Relaxed structures from a DFT study of the etch step (*Ge)2GeCl2 → the surface without it + GeCl2(g) (GeCl2 leaving; once the site has reacted with 1 HCl) on Ge(111), with one Cl on each top Ge atom

They can include metastable forms and reference structures, such as a clean host or a free molecule. Learned potentials proposed many of the starting structures, and made any amorphous part.

A slab (Cl8Ge53H10), relaxed in r2SCAN+rVV10 with the first 27 atoms held:
71
Lattice="11.9997 0 0 -5.9999 10.3921 0 0 0 27.5" pbc="T T F"
H 0 0 6
H 4 0 6
H 8 0 6
H -2 3.464 6
H 2 3.464 6
H 6 3.464 6
H -4 6.928 6
H 0 6.928 6
H 4 6.928 6
Ge 0 0 7.541
Ge 4 0 7.541
Ge 8 0 7.541
Ge -2 3.464 7.541
Ge 2 3.464 7.541
Ge 6 3.464 7.541
Ge -4 6.928 7.541
Ge 0 6.928 7.541
Ge 4 6.928 7.541
Ge 0 2.309 8.357
Ge 4 2.309 8.357
Ge 8 2.309 8.357
Ge -2 5.773 8.357
Ge 2 5.773 8.357
Ge 6 5.773 8.357
Ge -4 9.237 8.357
Ge 0 9.237 8.357
Ge 4 9.237 8.357
Ge 0.003 2.313 10.79
Ge 4.005 2.308 10.791
Ge 8 2.315 10.791
Ge -1.996 5.768 10.795
Ge 2.013 5.793 10.795
Ge 5.993 5.791 10.795
Ge -3.997 9.222 10.805
Ge 0.019 9.222 10.804
Ge 3.996 9.247 10.773
Ge 1.999 1.143 11.607
Ge 6.002 1.141 11.608
Ge 10.001 1.166 11.613
Ge 0.018 4.624 11.609
Ge 4.001 4.615 11.619
Ge 7.99 4.627 11.614
Ge -1.992 8.073 11.638
Ge 2.036 8.089 11.671
Ge 5.965 8.096 11.656
Ge 1.998 1.065 14.046
Ge 6.026 1.067 14.049
Ge 9.995 1.251 14.06
Ge 4.023 4.48 14.056
Ge 0.057 4.634 14.054
Ge 7.97 4.64 14.061
Ge -1.978 8.008 14.088
Ge 2.426 8.025 14.109
Ge 5.642 8.063 14.094
H 4.038 5.889 14.67
Ge 1.994 3.377 14.832
Ge 6.035 3.366 14.829
Ge -1.987 3.565 14.846
Ge 0.221 6.948 14.83
Ge 7.81 6.959 14.829
Ge -1.99 10.323 14.84
Ge 2.066 10.346 14.8
Ge 5.934 10.385 14.823
Cl -0.009 0.034 16.98
Cl 8.023 0.012 16.963
Cl 2.013 3.429 16.987
Cl 6.006 3.432 16.985
Cl -1.986 3.522 16.998
Cl 0.107 6.911 16.985
Cl 7.911 6.932 16.984
Cl -1.994 10.372 16.994
